Crystal record: CuZnGaSb2 (Pmmm)

CuZnGaSb2 was modelled from CuPbAlAs2 (Pmmm; itself a randomly generated crystal) by replacing Pb by Zn, then replacing As by Sb, then replacing Al by Ga.

How was it computed?
The DFT code relaxed the cell in PBE, with the DFT code's soft PAW datasets, plane waves to 420 eV, Gaussian smearing of 0.1 eV. A copy was also relaxed with the machine-learned potential PET-MAD-S 1.6.

Computing times, on virtual CPUs of a shared Intel Xeon (Granite Rapids) server
Method | k-points | One run
PBE | 9×11×4 | 66 s on 1 CPU
r2SCAN | 9×11×4 | 96 s on 1 CPU
PET-MAD-S 1.6 | n/a | under 1 s on 1 CPU
One run is the wall time to compute the 5-atom cell from scratch, at fixed geometry with those k-points, plus any analysis of its bands, orbitals and charges, which differs between methods.

A machine-learned potential finds that this structure, once disturbed, distorts and gains at least 101 meV per atom. The density of states is a broadened average over interpolated bands, and can be 20% or more from the value at the Fermi level itself. In a related crystal, the density of states at E_F still moved on a denser k-mesh.

Where are the atoms?
The crystal is orthorhombic (Pmmm). Its primitive cell in extended XYZ format, in Å:
5
Lattice="4.0343 0 0 0 3.0805 0 0 0 8.8713" pbc="T T T"
Ga 2.017 1.54 0
Cu 2.017 1.54 4.436
Sb 0 1.54 2.019
Sb 0 1.54 6.853
Zn 0 0 4.436

What is known of its stability?
At 0 K, PET-MAD-S 1.6 finds it unstable, with imaginary vibration at the zone centre (down to 35i cm⁻¹). In PBE it is unstable against its elements.

What does the calculation predict?
Property | Method and value
Formation energy (eV/atom) | PBE gives 0.187, PET-MAD-S 1.6 gives 0.221
Volume per atom (Å³) | PBE gives 22.05, PET-MAD-S 1.6 gives 21.21
Bulk modulus (GPa) | PET-MAD-S 1.6 gives 62
Density of states at E_F (states/eV per atom) | PBE gives 0.45

It has no band gap in PBE.